Relaxed structures from a DFT study of these cases:
- Ge on Ga's site with added H near the interface of amorphous SiO2 on amorphous InGaZnO4
- Ge on Ga's site near the interface of amorphous SiO2 on amorphous InGaZnO4

They can include metastable forms and reference structures, such as a clean host or a free molecule. Learned potentials proposed many of the starting structures, and made any amorphous part.

A periodic cell (Ga19GeIn20O150Si35Zn20, net moment 1 μB), relaxed in r2SCAN:
245
Lattice="11 0 0 0 11 0 0 0 26.3236" pbc="T T T"
O 4.754 10.31 0.049
Si 9.321 10.091 0.114
O 7.629 9.993 0.172
O 6.736 1.911 0.407
O 9.781 0.559 0.453
O 1.544 7.489 0.505
Zn 8.852 2.158 0.609
O 4.646 3.757 0.571
Zn 0.456 5.791 0.59
Ga 6.281 0.176 0.72
O 2.146 2.531 0.721
O 2.099 10.454 0.797
In 5.402 5.817 0.926
O 9.555 6.027 1.004
O 6.658 7.478 1.147
O 9.994 9.038 1.178
In 8.64 7.566 1.933
Ga 0.895 8.725 1.902
Zn 2.993 3.901 1.968
In 1.866 1.021 2.182
O 9.051 3.249 2.183
O 1.059 4.755 2.213
O 6.039 10.816 2.482
O 4.284 5.431 2.669
Zn 4.591 9.405 2.663
O 2.668 8.472 2.828
Ga 10.685 3.635 2.882
O 10.932 7.486 3.097
O 0.705 10.269 3.13
O 6.005 2.885 3.163
O 3.486 10.949 3.309
O 0.46 2.048 3.364
O 3.14 2.559 3.426
Zn 7.854 2.501 3.462
Zn 3.645 7.018 3.73
O 8.161 8.573 3.699
Ga 5.548 4.552 3.774
Zn 7.383 10.312 3.85
O 7.01 5.672 3.909
Zn 0.787 5.926 3.916
In 5.006 1.246 3.973
Ga 2.223 9.865 4.142
O 8.544 0.844 4.225
O 5.113 8.257 4.212
O 10.349 4.542 4.531
In 10.619 0.619 4.663
Zn 6.819 7.448 4.848
In 9.964 8.2 4.815
O 2.405 6.168 4.956
Ga 2.514 2.231 5.139
O 6.142 10.945 5.262
O 1.733 0.575 5.385
O 4.748 4.616 5.436
In 8.389 4.967 5.372
O 7.268 3.183 5.605
O 2.651 9.034 5.698
O 10.621 9.849 5.797
O 4.223 1.922 5.899
O 8.605 6.977 5.89
Zn 5.005 9.377 5.91
O 0.212 7.012 6.135
In 7.873 1.233 6.344
O 10.062 1.849 6.335
O 1.817 3.572 6.262
Ga 3.126 4.969 6.265
Zn 10.81 3.645 6.359
Ga 1.931 7.537 6.509
Ga 5.606 3.509 6.698
O 6.176 7.977 6.85
In 1.934 10.487 7.235
O 9.384 4.796 7.355
O 3.178 6.435 7.419
O 8.13 10.476 7.437
Ga 9.99 6.644 7.509
Ga 4.457 0.978 7.625
O 6.086 1.847 7.611
Zn 9.985 9.83 7.642
O 4.232 10.152 7.559
O 6.465 4.938 7.695
O 3.927 3.898 7.87
Ga 7.479 8.787 7.874
Zn 5.286 6.617 7.988
O 2.699 1.25 8.193
O 1.617 8.597 8.188
O 9.188 8.118 8.327
Zn 10.289 1.638 8.361
Ga 2.326 3.019 8.42
O 8.431 2.266 8.479
O 0.277 10.974 8.49
Ga 7.894 4.083 8.591
O 0.49 3.236 8.732
O 0.384 6.138 8.772
Ga 6.758 1.529 9.396
In 2.307 6.954 9.419
O 4.403 7.593 9.503
O 6.812 9.129 9.573
O 4.993 0.736 9.69
Ga 10.773 4.674 9.662
In 4.735 9.613 9.686
Zn 4.782 4.086 9.757
O 6.582 3.355 9.96
O 8.899 4.924 9.995
Zn 0.91 9.623 9.979
O 3.077 3.031 10.217
O 3.551 5.54 10.589
O 6.449 6.212 10.638
O 2.834 10.095 10.729
O 7.617 0.741 10.827
In 8.311 9.745 10.833
In 3.135 1.112 10.934
O 10.3 10.312 10.881
O 1.393 7.979 11.104
O 0.557 4.945 11.32
Ge 7.98 5.782 11.309
Ga 4.828 6.736 11.326
O 9.787 2.494 11.431
Zn 2.401 4.261 11.535
Ga 10.602 0.873 11.844
In 7.763 2.614 11.83
O 9.014 7.118 11.756
O 1.291 1.583 11.981
O 4.766 8.491 12.05
O 5.757 2.531 12.421
In 0.225 6.854 12.41
Zn 10.649 3.783 12.623
O 7.696 4.621 12.607
In 2.72 8.944 12.716
O 7.606 9.452 12.781
O 3.64 1.076 13.019
O 4.602 5.695 13.103
O 9.942 0.04 13.434
O 2.228 6.854 13.411
O 2.478 4.152 13.466
Ga 5.779 9.175 13.513
Si 5.125 1.499 13.551
Zn 8.549 7.915 13.563
O 5.972 0.11 13.653
O 10.308 5.441 13.672
O 10.44 8.377 13.686
Zn 7.943 0.168 13.765
O 1.393 10.163 13.773
In 5.927 4.171 13.935
Si 3.147 5.603 13.914
In 1.943 1.986 13.995
O 8.239 2.083 14.021
O 10.89 2.643 14.158
Si 10.86 9.871 14.155
O 6.689 7.755 14.406
O 4.107 9.207 14.509
O 5.064 2.471 14.816
Si 9.495 2.522 14.985
Si 9.8 5.422 15.204
O 8.694 6.622 15.398
O 6.406 5.275 15.522
O 3.448 5.621 15.504
O 9.123 4 15.553
Si 7.043 6.712 15.617
O 10.384 9.993 15.717
O 2.132 1.998 15.975
O 0.072 5.673 16.148
Si 4.084 9.676 16.078
O 9.746 1.521 16.224
O 5.403 10.59 16.272
O 2.769 10.496 16.51
O 7.916 10.748 16.461
Si 9.524 10.982 16.662
Si 3.615 5.103 17.036
O 6.69 7.371 17.046
Si 2.494 0.982 17.143
O 4.422 3.727 17.078
O 4.263 8.441 17.09
Si 6.532 0.175 17.243
O 6.339 1.774 17.399
O 2.118 4.945 17.656
Si 0.601 5.505 17.652
Si 4.986 2.509 17.949
Si 5.298 7.483 17.878
O 3.812 1.398 18.013
O 4.486 6.098 17.979
O 1.285 0.91 18.215
O 9.94 10.74 18.194
O 0.574 6.997 18.288
O 10.609 4.538 18.496
O 6.488 10.52 18.722
Si 10.938 0.698 19.051
O 10.094 2.059 19.281
O 5.771 8.065 19.323
O 5.376 3.073 19.425
O 2.611 8.102 19.601
Si 1.163 7.382 19.728
Si 10.357 3.567 19.765
Si 5.889 9.593 19.898
O 4.359 9.951 20.316
O 3.139 4.012 20.416
O 0.296 0.033 20.469
O 0.178 8.399 20.508
O 1.349 6.023 20.571
O 0.673 3.505 20.69
Si 4.718 3.842 20.668
O 9.124 4.104 20.692
O 5.287 5.35 20.869
Si 3.347 8.82 20.862
Si 1.794 4.569 21.09
O 6.743 9.769 21.249
Si 0.626 9.725 21.341
O 4.066 7.651 21.74
O 2.2 9.58 21.711
O 4.956 3.002 22.027
Si 5.037 6.401 22.074
Si 8.827 3.967 22.278
O 6.499 6.966 22.418
O 7.537 3.041 22.531
O 1.951 4.71 22.683
O 10.847 9.821 22.731
O 8.918 8.046 22.85
Si 6.768 10.363 22.777
O 6.084 0.828 22.861
Si 6.109 2.427 22.998
O 10.16 3.42 23.006
O 8.553 5.415 23.012
O 8.349 10.611 23.091
Si 7.87 6.887 23.226
O 4.398 5.564 23.336
Si 9.449 9.482 23.419
O 6.105 9.364 23.836
Si 2.94 5.068 23.895
O 5.773 2.877 24.52
Si 10.575 3.441 24.578
O 2.372 6.362 24.704
O 0.748 2.355 24.807
O 2.979 3.711 24.793
O 7.593 6.928 24.833
O 9.706 9.438 25.003
O 3.001 0.94 25.121
O 2.831 9.098 25.068
O 10.912 4.932 25.171
O 9.142 3.169 25.332
Si 2.252 2.382 25.428
In 8.711 5.27 25.646
In 6.197 8.462 25.644
Si 2.75 7.587 25.702
Si 3.152 10.488 25.889
Si 5.949 3.221 26.091
O 4.304 7.296 26.187
O 6.874 4.564 26.302

A periodic cell (Ga19GeIn20O150Si35Zn20, charge +1), relaxed in r2SCAN:
245
Lattice="11 0 0 0 11 0 0 0 26.3236" pbc="T T T"
O 6.879 4.556 -0.002
Si 9.323 10.1 0.128
O 4.739 10.292 0.095
O 7.63 9.985 0.198
O 6.727 1.906 0.427
O 9.773 0.563 0.505
O 1.549 7.478 0.524
Zn 8.844 2.164 0.617
O 4.647 3.76 0.588
Zn 0.448 5.79 0.599
Ga 6.278 0.169 0.733
O 2.148 2.522 0.74
O 2.079 10.431 0.818
In 5.405 5.812 0.923
O 9.542 6.027 1.01
O 6.644 7.484 1.164
O 10.004 9.039 1.183
In 8.632 7.581 1.911
Ga 0.909 8.736 1.894
Zn 3.001 3.894 1.972
In 1.859 1.016 2.191
O 9.058 3.242 2.207
O 1.059 4.75 2.229
O 6.04 10.818 2.501
O 4.296 5.435 2.68
Zn 4.589 9.409 2.663
O 2.688 8.475 2.837
Ga 10.69 3.631 2.9
O 10.954 7.489 3.101
O 0.708 10.267 3.147
O 6.01 2.877 3.185
O 3.483 10.954 3.321
O 0.475 2.051 3.396
O 3.148 2.564 3.443
Zn 7.856 2.49 3.468
Zn 3.657 7.019 3.739
O 8.166 8.573 3.691
Ga 5.547 4.546 3.783
O 7.008 5.663 3.929
Zn 0.797 5.926 3.916
Zn 7.386 10.31 3.858
In 5.004 1.242 3.987
O 8.546 0.842 4.245
O 5.123 8.263 4.229
Ga 2.228 9.861 4.151
O 10.349 4.541 4.548
In 10.623 0.617 4.677
Zn 6.828 7.449 4.848
In 9.97 8.195 4.802
O 2.413 6.167 4.963
Ga 2.513 2.226 5.148
O 6.149 10.945 5.276
O 1.733 0.571 5.406
O 4.749 4.61 5.445
In 8.389 4.964 5.382
O 7.272 3.183 5.622
O 2.651 9.032 5.708
O 10.598 9.845 5.797
O 4.222 1.916 5.913
O 8.608 6.976 5.876
Zn 5.015 9.377 5.926
O 0.214 7.014 6.132
O 10.064 1.848 6.348
O 1.819 3.571 6.272
Ga 3.129 4.967 6.273
In 7.876 1.236 6.36
Zn 10.811 3.644 6.374
Ga 1.932 7.534 6.513
Ga 5.605 3.509 6.71
O 6.188 7.982 6.871
In 1.945 10.483 7.25
O 9.382 4.801 7.356
O 3.178 6.435 7.426
Ga 9.995 6.645 7.505
O 8.132 10.483 7.458
Ga 4.46 0.976 7.64
O 6.085 1.85 7.621
Zn 9.989 9.829 7.646
O 4.236 10.15 7.571
O 6.464 4.945 7.697
O 3.927 3.899 7.878
Ga 7.483 8.797 7.899
Zn 5.29 6.622 8.003
O 2.699 1.25 8.205
O 1.609 8.595 8.187
O 9.192 8.115 8.318
Zn 10.287 1.636 8.376
Ga 2.325 3.019 8.424
O 8.431 2.274 8.485
O 0.279 10.973 8.492
Ga 7.887 4.088 8.602
O 0.488 3.241 8.73
O 0.39 6.134 8.763
Ga 6.753 1.54 9.408
In 2.304 6.964 9.424
O 4.401 7.6 9.505
O 6.822 9.132 9.6
O 4.99 0.735 9.696
Ga 10.768 4.68 9.664
In 4.74 9.614 9.715
Zn 4.776 4.086 9.774
O 6.575 3.363 9.961
O 8.896 4.94 9.989
Zn 0.897 9.63 9.995
O 3.069 3.035 10.219
O 3.541 5.546 10.584
O 6.437 6.209 10.634
O 2.825 10.098 10.725
O 7.609 0.75 10.832
In 3.118 1.115 10.934
In 8.299 9.761 10.884
O 10.284 10.331 10.878
O 1.383 7.984 11.101
O 0.55 4.954 11.317
Ge 7.97 5.785 11.31
Ga 4.821 6.734 11.34
O 9.777 2.505 11.429
Zn 2.393 4.266 11.538
O 8.996 7.126 11.757
Ga 10.587 0.885 11.861
In 7.758 2.605 11.861
O 1.279 1.59 11.976
O 4.76 8.501 12.044
O 5.745 2.537 12.42
In 0.219 6.862 12.417
Zn 10.638 3.796 12.626
O 7.689 4.623 12.605
In 2.715 8.952 12.729
O 7.604 9.457 12.821
O 3.626 1.076 13.008
O 4.593 5.697 13.096
O 9.92 0.042 13.435
O 2.226 6.862 13.404
Si 5.109 1.5 13.547
O 2.466 4.159 13.463
Ga 5.768 9.175 13.525
O 5.959 0.114 13.649
Zn 8.54 7.903 13.582
O 10.304 5.451 13.674
O 10.432 8.384 13.679
O 1.377 10.175 13.758
Zn 7.924 0.161 13.858
In 5.913 4.17 13.946
Si 3.139 5.608 13.915
In 1.935 1.99 13.999
O 8.228 2.088 14.032
O 10.879 2.642 14.146
Si 10.847 9.878 14.154
O 6.66 7.736 14.396
O 4.093 9.209 14.507
O 5.036 2.472 14.81
Si 9.491 2.531 14.99
Si 9.794 5.434 15.209
O 8.678 6.631 15.386
O 6.405 5.264 15.529
O 3.446 5.619 15.5
O 9.12 4.009 15.55
Si 7.025 6.709 15.618
O 10.376 9.998 15.716
O 2.114 2.003 15.975
Si 4.071 9.678 16.082
O 9.748 1.528 16.224
O 0.058 5.691 16.158
O 5.398 10.582 16.265
O 7.907 10.766 16.429
O 2.757 10.504 16.5
Si 9.518 10.99 16.663
Si 3.604 5.102 17.039
O 6.672 7.375 17.04
Si 2.477 0.986 17.145
O 4.412 3.726 17.078
O 4.246 8.442 17.092
Si 6.523 0.175 17.239
O 6.323 1.772 17.398
O 2.106 4.943 17.649
Si 0.591 5.509 17.662
Si 5.284 7.485 17.881
O 3.795 1.399 18.014
Si 4.972 2.509 17.955
O 4.475 6.099 17.978
O 1.264 0.907 18.209
O 9.915 10.748 18.196
O 0.572 6.998 18.303
O 10.599 4.54 18.503
O 6.494 10.511 18.714
Si 10.921 0.701 19.056
O 10.081 2.064 19.288
O 5.764 8.065 19.323
O 5.366 3.073 19.429
O 2.611 8.097 19.615
Si 1.162 7.38 19.744
Si 10.349 3.571 19.775
Si 5.886 9.594 19.898
O 4.357 9.955 20.312
O 3.132 4.009 20.425
O 0.283 0.032 20.47
O 0.177 8.398 20.522
O 1.346 6.021 20.589
O 0.666 3.504 20.698
Si 4.712 3.845 20.674
O 9.122 4.113 20.71
O 5.277 5.356 20.875
Si 3.346 8.826 20.869
Si 1.788 4.565 21.1
Si 0.624 9.729 21.347
O 6.735 9.769 21.254
O 2.199 9.591 21.715
O 4.07 7.663 21.754
O 4.957 3.01 22.037
Si 5.031 6.404 22.081
Si 8.828 3.97 22.295
O 6.497 6.961 22.433
O 7.537 3.047 22.553
O 1.947 4.695 22.697
O 10.846 9.827 22.738
Si 6.761 10.367 22.78
O 6.079 0.832 22.868
O 8.916 8.048 22.878
Si 6.107 2.43 23.005
O 10.162 3.419 23.022
O 8.557 5.414 23.049
O 8.341 10.614 23.097
Si 7.867 6.889 23.242
O 4.392 5.565 23.346
Si 9.448 9.492 23.426
Si 2.939 5.055 23.902
O 6.096 9.376 23.851
O 5.77 2.874 24.534
Si 10.574 3.432 24.592
O 2.368 6.342 24.726
O 0.744 2.345 24.832
O 2.98 3.698 24.808
O 7.582 6.93 24.852
O 9.708 9.466 25.013
O 2.828 9.085 25.087
O 2.998 0.925 25.154
O 10.91 4.922 25.194
O 9.138 3.164 25.344
Si 2.251 2.373 25.442
In 8.71 5.266 25.638
In 6.192 8.459 25.645
Si 2.75 7.571 25.712
Si 3.142 10.471 25.911
Si 5.947 3.217 26.101
O 4.306 7.288 26.196

A periodic cell (Ga19GeIn20O150Si35Zn20, charge +1), relaxed in HSE06:
245
Lattice="11 0 0 0 11 0 0 0 26.3236" pbc="T T T"
O 4.753 10.323 0.021
Si 9.316 10.094 0.094
O 7.625 9.982 0.183
O 9.766 0.559 0.435
O 6.722 1.913 0.421
O 1.552 7.5 0.519
Zn 8.853 2.164 0.563
O 4.65 3.77 0.57
Zn 0.429 5.817 0.59
Ga 6.271 0.172 0.705
O 2.154 2.518 0.723
O 2.127 10.457 0.812
In 5.387 5.817 0.899
O 9.522 6.057 0.999
O 6.643 7.473 1.112
O 9.996 9.051 1.165
In 8.608 7.617 1.866
Ga 0.914 8.736 1.901
Zn 2.999 3.886 1.961
In 1.875 1.018 2.181
O 9.072 3.227 2.168
O 1.045 4.75 2.211
O 6.023 10.815 2.471
O 4.309 5.437 2.668
Zn 4.578 9.418 2.688
O 2.691 8.483 2.843
Ga 10.691 3.621 2.878
O 10.969 7.498 3.095
O 0.719 10.274 3.119
O 6.001 2.87 3.205
O 3.479 10.96 3.344
O 0.464 2.035 3.361
Zn 7.853 2.484 3.409
O 3.133 2.555 3.433
Zn 3.651 7.018 3.741
O 8.162 8.574 3.656
Ga 5.537 4.541 3.785
Zn 7.389 10.324 3.826
O 6.997 5.643 3.935
Zn 0.796 5.919 3.9
In 4.999 1.241 3.986
O 8.54 0.859 4.227
O 5.121 8.26 4.236
Ga 2.212 9.868 4.152
O 10.338 4.53 4.524
In 10.612 0.627 4.654
Zn 6.833 7.442 4.823
In 9.957 8.179 4.773
O 2.405 6.168 4.965
Ga 2.507 2.214 5.141
O 6.155 10.955 5.252
O 1.706 0.57 5.402
O 4.732 4.598 5.445
In 8.395 4.96 5.361
O 7.27 3.202 5.642
O 2.614 9.04 5.709
O 10.546 9.848 5.732
O 8.607 6.965 5.834
O 4.209 1.901 5.895
Zn 5.044 9.39 5.923
O 0.206 7.033 6.128
O 1.81 3.57 6.237
In 7.87 1.251 6.34
O 10.05 1.85 6.328
Ga 3.114 4.959 6.273
Zn 10.808 3.642 6.353
Ga 1.925 7.534 6.512
Ga 5.61 3.524 6.709
O 6.2 7.999 6.878
In 1.943 10.484 7.245
O 9.374 4.815 7.34
O 3.167 6.432 7.423
O 8.123 10.505 7.439
Ga 9.993 6.648 7.493
Ga 4.447 0.986 7.623
O 6.068 1.861 7.61
Zn 9.979 9.836 7.588
O 4.235 10.161 7.557
O 6.436 4.945 7.722
O 3.897 3.888 7.871
Ga 7.485 8.824 7.902
Zn 5.28 6.647 7.989
O 2.69 1.247 8.179
O 1.623 8.601 8.191
O 9.187 8.124 8.276
Zn 10.28 1.638 8.354
Ga 2.318 3.003 8.442
O 8.418 2.284 8.468
O 0.267 10.961 8.463
Ga 7.88 4.092 8.592
O 0.487 3.248 8.723
O 0.389 6.144 8.758
Ga 6.737 1.561 9.394
In 2.307 6.977 9.421
O 4.399 7.616 9.508
O 6.824 9.168 9.597
O 4.98 0.738 9.684
Ga 10.772 4.691 9.655
In 4.731 9.627 9.684
Zn 4.768 4.081 9.752
O 6.571 3.369 9.959
O 8.898 4.929 9.98
Zn 0.889 9.629 9.997
O 3.066 3.015 10.227
O 3.551 5.553 10.568
O 6.455 6.226 10.65
O 2.842 10.101 10.734
O 7.598 0.777 10.809
In 8.283 9.815 10.884
O 10.273 10.348 10.874
In 3.139 1.109 10.972
O 1.388 7.974 11.105
O 0.55 4.949 11.31
Ge 7.98 5.77 11.304
Ga 4.831 6.735 11.333
O 9.788 2.479 11.454
Zn 2.401 4.281 11.526
O 9.019 7.084 11.766
Ga 10.608 0.872 11.896
In 7.775 2.593 11.863
O 1.302 1.562 12.01
O 4.756 8.479 12.067
O 5.776 2.531 12.43
In 0.226 6.851 12.422
Zn 10.643 3.788 12.628
O 7.696 4.605 12.585
In 2.726 8.924 12.732
O 7.606 9.459 12.806
O 3.651 1.108 13.029
O 4.6 5.678 13.088
O 2.24 6.845 13.397
O 9.941 0.012 13.451
O 2.481 4.155 13.455
Ga 5.778 9.17 13.527
Si 5.141 1.505 13.559
Zn 8.546 7.898 13.561
O 5.974 0.111 13.655
O 10.328 5.437 13.682
O 10.435 8.36 13.685
O 1.39 10.115 13.765
Zn 7.939 0.146 13.895
In 5.931 4.174 13.935
Si 3.154 5.598 13.912
In 1.963 2.022 14.012
O 8.264 2.071 14.031
O 10.903 2.633 14.151
Si 10.863 9.845 14.168
O 6.695 7.753 14.415
O 4.115 9.212 14.514
O 5.086 2.484 14.813
Si 9.518 2.516 14.992
Si 9.813 5.419 15.213
O 8.7 6.612 15.388
O 6.422 5.273 15.504
O 3.458 5.606 15.495
O 9.148 3.992 15.554
Si 7.056 6.706 15.62
O 10.383 9.973 15.725
O 2.134 1.97 15.979
Si 4.099 9.674 16.086
O 9.777 1.509 16.219
O 0.073 5.685 16.16
O 5.416 10.59 16.271
O 7.922 10.777 16.432
O 2.784 10.484 16.519
Si 9.536 10.978 16.666
Si 3.619 5.103 17.036
O 6.709 7.352 17.05
O 4.415 3.723 17.085
O 4.292 8.434 17.081
Si 6.538 0.18 17.245
Si 2.496 0.965 17.154
O 6.331 1.773 17.414
O 2.122 4.959 17.647
Si 0.605 5.512 17.663
Si 5.317 7.476 17.876
O 3.807 1.395 18.02
Si 4.977 2.508 17.961
O 4.496 6.098 17.965
O 1.285 0.878 18.216
O 9.93 10.74 18.197
O 0.572 6.999 18.301
O 10.618 4.537 18.498
O 6.514 10.507 18.712
Si 10.939 0.689 19.056
O 10.111 2.059 19.273
O 5.788 8.063 19.316
O 5.361 3.072 19.433
O 2.61 8.109 19.6
Si 1.17 7.381 19.737
Si 10.359 3.565 19.762
Si 5.901 9.59 19.888
O 4.371 9.947 20.296
O 0.283 0.024 20.474
O 3.13 3.988 20.452
O 0.189 8.392 20.524
O 1.37 6.022 20.57
O 0.662 3.515 20.7
Si 4.71 3.835 20.681
O 9.117 4.09 20.68
O 5.267 5.348 20.872
Si 3.352 8.829 20.851
Si 1.787 4.568 21.103
O 6.745 9.778 21.241
Si 0.636 9.723 21.345
O 4.067 7.662 21.732
O 2.212 9.597 21.7
O 4.972 3.001 22.037
Si 5.021 6.404 22.068
Si 8.828 3.97 22.266
O 6.484 6.96 22.421
O 7.548 3.039 22.541
O 1.928 4.721 22.697
O 10.862 9.807 22.739
O 8.91 8.046 22.839
Si 6.783 10.37 22.764
O 6.1 0.83 22.872
Si 6.123 2.426 23.001
O 10.162 3.439 23.001
O 8.55 5.42 22.988
O 8.364 10.612 23.069
Si 7.866 6.885 23.205
O 4.373 5.577 23.332
Si 9.452 9.477 23.402
O 6.129 9.372 23.83
Si 2.926 5.073 23.896
O 5.786 2.876 24.525
Si 10.565 3.47 24.569
O 2.365 6.357 24.727
O 0.73 2.385 24.829
O 2.969 3.715 24.798
O 7.591 6.921 24.814
O 9.686 9.432 24.991
O 2.973 0.94 25.115
O 2.821 9.101 25.073
O 10.884 4.957 25.176
O 9.13 3.202 25.316
Si 2.24 2.387 25.425
In 8.698 5.286 25.637
In 6.198 8.457 25.613
Si 2.747 7.592 25.703
Si 3.151 10.495 25.88
Si 5.951 3.225 26.091
O 4.302 7.303 26.182
O 6.87 4.568 26.313

A periodic cell (Ga19GeIn20O150Si35Zn20, net moment 1 μB), relaxed in HSE06:
245
Lattice="11 0 0 0 11 0 0 0 26.3236" pbc="T T T"
Si 9.31 10.085 0.09
O 7.62 9.989 0.167
O 9.768 0.554 0.397
O 6.724 1.917 0.409
O 1.546 7.509 0.51
Zn 8.855 2.157 0.567
O 4.645 3.77 0.558
Zn 0.437 5.816 0.59
Ga 6.269 0.177 0.702
O 2.151 2.525 0.713
O 2.143 10.478 0.8
In 5.385 5.82 0.912
O 9.534 6.054 1.002
O 6.66 7.463 1.103
O 9.984 9.049 1.167
In 8.619 7.598 1.901
Ga 0.898 8.725 1.917
Zn 2.987 3.895 1.967
In 1.878 1.022 2.18
O 9.062 3.233 2.156
O 1.044 4.753 2.203
O 6.019 10.813 2.461
O 4.293 5.434 2.665
Zn 4.574 9.416 2.695
O 2.668 8.481 2.841
Ga 10.684 3.624 2.87
O 10.941 7.493 3.098
O 0.712 10.276 3.109
O 5.992 2.878 3.188
O 0.448 2.032 3.339
O 3.477 10.957 3.339
Zn 7.847 2.498 3.419
O 3.122 2.552 3.425
Zn 3.637 7.018 3.74
O 8.154 8.574 3.672
Ga 5.534 4.546 3.784
Zn 7.382 10.325 3.827
O 6.996 5.653 3.922
Zn 0.782 5.918 3.91
In 4.997 1.245 3.981
O 8.535 0.86 4.215
O 5.108 8.255 4.225
Ga 2.204 9.874 4.152
O 10.336 4.532 4.515
In 10.605 0.629 4.649
Zn 6.821 7.441 4.832
In 9.948 8.184 4.795
O 2.395 6.169 4.964
Ga 2.504 2.22 5.14
O 6.144 10.954 5.245
O 1.704 0.573 5.388
O 4.729 4.604 5.443
In 8.391 4.963 5.358
O 7.262 3.2 5.629
O 2.613 9.041 5.707
O 10.569 9.852 5.741
O 4.206 1.907 5.89
O 8.6 6.966 5.854
Zn 5.028 9.389 5.915
O 0.201 7.03 6.138
O 1.804 3.573 6.235
In 7.863 1.248 6.333
O 10.045 1.851 6.323
Zn 10.803 3.644 6.349
Ga 3.108 4.962 6.272
Ga 1.92 7.538 6.516
Ga 5.607 3.524 6.706
O 6.186 7.993 6.862
In 1.928 10.489 7.238
O 9.372 4.81 7.347
O 3.163 6.433 7.423
O 8.118 10.498 7.426
Ga 9.984 6.647 7.503
Ga 4.441 0.989 7.615
O 6.065 1.858 7.607
Zn 9.973 9.837 7.593
O 4.227 10.165 7.552
O 6.434 4.938 7.728
O 3.896 3.888 7.872
Ga 7.478 8.815 7.883
Zn 5.273 6.641 7.982
O 2.685 1.248 8.175
O 1.626 8.603 8.198
Zn 10.279 1.641 8.349
O 9.18 8.126 8.292
Ga 2.316 3.004 8.447
O 8.414 2.277 8.47
O 0.262 10.963 8.47
Ga 7.885 4.088 8.588
O 0.485 3.244 8.732
O 0.38 6.149 8.773
Ga 6.737 1.551 9.388
In 2.305 6.967 9.423
O 4.397 7.61 9.513
O 6.809 9.164 9.577
O 4.978 0.741 9.686
Zn 4.771 4.081 9.744
Ga 10.774 4.686 9.66
In 4.722 9.627 9.662
O 6.576 3.362 9.967
O 8.898 4.915 9.993
Zn 0.897 9.622 9.988
O 3.069 3.011 10.233
O 3.558 5.547 10.581
O 6.464 6.233 10.66
O 2.846 10.098 10.745
O 7.601 0.768 10.811
In 8.29 9.8 10.839
O 10.284 10.331 10.883
In 3.151 1.106 10.977
O 1.394 7.969 11.117
O 0.552 4.94 11.321
Ge 7.987 5.768 11.309
Ga 4.833 6.739 11.324
O 9.793 2.469 11.463
Zn 2.405 4.277 11.53
In 7.773 2.605 11.834
O 9.032 7.077 11.773
Ga 10.618 0.86 11.885
O 1.309 1.555 12.021
O 4.758 8.469 12.083
O 5.783 2.526 12.439
In 0.229 6.843 12.424
Zn 10.647 3.777 12.632
O 7.699 4.605 12.595
In 2.725 8.918 12.723
O 7.604 9.457 12.774
O 3.659 1.108 13.044
O 4.605 5.676 13.103
O 2.239 6.838 13.412
O 9.959 0.01 13.457
O 2.487 4.149 13.465
Zn 8.55 7.913 13.546
Ga 5.785 9.17 13.523
Si 5.151 1.504 13.57
O 5.982 0.108 13.668
O 10.326 5.428 13.688
O 10.438 8.354 13.699
Zn 7.954 0.154 13.807
O 1.402 10.103 13.788
In 5.941 4.176 13.932
Si 3.159 5.594 13.918
In 1.967 2.02 14.013
O 8.271 2.068 14.027
O 10.91 2.636 14.168
Si 10.871 9.839 14.175
O 6.724 7.771 14.43
O 4.127 9.209 14.525
O 5.105 2.484 14.825
Si 9.518 2.508 14.993
Si 9.815 5.407 15.217
O 8.713 6.603 15.413
O 6.42 5.285 15.504
O 3.455 5.607 15.505
O 9.146 3.982 15.564
Si 7.071 6.71 15.626
O 10.386 9.967 15.733
O 2.146 1.966 15.984
Si 4.108 9.673 16.09
O 9.772 1.501 16.226
O 0.084 5.664 16.159
O 5.418 10.597 16.287
O 2.792 10.478 16.533
O 7.927 10.759 16.475
Si 9.538 10.97 16.672
Si 3.626 5.104 17.041
O 4.422 3.725 17.093
O 6.72 7.351 17.06
O 4.302 8.435 17.091
Si 2.508 0.963 17.157
Si 6.544 0.18 17.259
O 6.343 1.775 17.425
O 2.132 4.96 17.662
Si 0.612 5.505 17.661
Si 5.327 7.475 17.881
O 3.818 1.395 18.025
Si 4.987 2.508 17.963
O 4.504 6.098 17.973
O 1.303 0.882 18.228
O 9.953 10.731 18.202
O 0.569 6.995 18.296
O 10.626 4.532 18.5
O 6.502 10.517 18.73
Si 10.953 0.684 19.058
O 10.121 2.051 19.274
O 5.792 8.063 19.323
O 5.365 3.072 19.438
O 2.605 8.107 19.598
Si 1.165 7.38 19.731
Si 10.365 3.558 19.762
Si 5.898 9.589 19.898
O 4.367 9.94 20.308
O 0.295 0.024 20.479
O 3.131 3.994 20.453
O 0.184 8.392 20.517
O 1.362 6.021 20.564
O 0.667 3.512 20.703
Si 4.711 3.832 20.685
O 9.117 4.078 20.671
O 5.273 5.341 20.876
Si 3.348 8.819 20.854
Si 1.787 4.572 21.103
O 6.745 9.777 21.247
Si 0.633 9.717 21.347
O 4.061 7.649 21.728
O 2.208 9.582 21.706
O 4.967 2.99 22.035
Si 5.024 6.399 22.071
Si 8.824 3.965 22.257
O 6.482 6.963 22.417
O 7.543 3.034 22.526
O 1.928 4.735 22.694
O 10.858 9.801 22.738
O 8.908 8.043 22.824
Si 6.784 10.365 22.771
O 6.101 0.826 22.877
Si 6.122 2.423 23.002
O 10.156 3.436 22.995
O 8.545 5.419 22.957
O 8.366 10.608 23.07
Si 7.867 6.88 23.198
O 4.376 5.573 23.331
Si 9.449 9.468 23.403
O 6.133 9.36 23.828
Si 2.924 5.082 23.899
O 5.788 2.883 24.52
Si 10.561 3.474 24.566
O 2.369 6.372 24.719
O 0.73 2.391 24.815
O 2.965 3.722 24.79
O 7.6 6.913 24.804
O 9.681 9.408 24.989
O 2.974 0.951 25.093
O 2.822 9.111 25.065
O 10.884 4.962 25.163
O 9.13 3.204 25.315
Si 2.238 2.393 25.42
In 6.204 8.457 25.622
In 8.697 5.285 25.656
Si 2.747 7.605 25.704
Si 3.157 10.508 25.867
Si 5.949 3.229 26.09
O 4.3 7.31 26.183
O 6.865 4.573 26.307
O 4.762 10.338 26.311
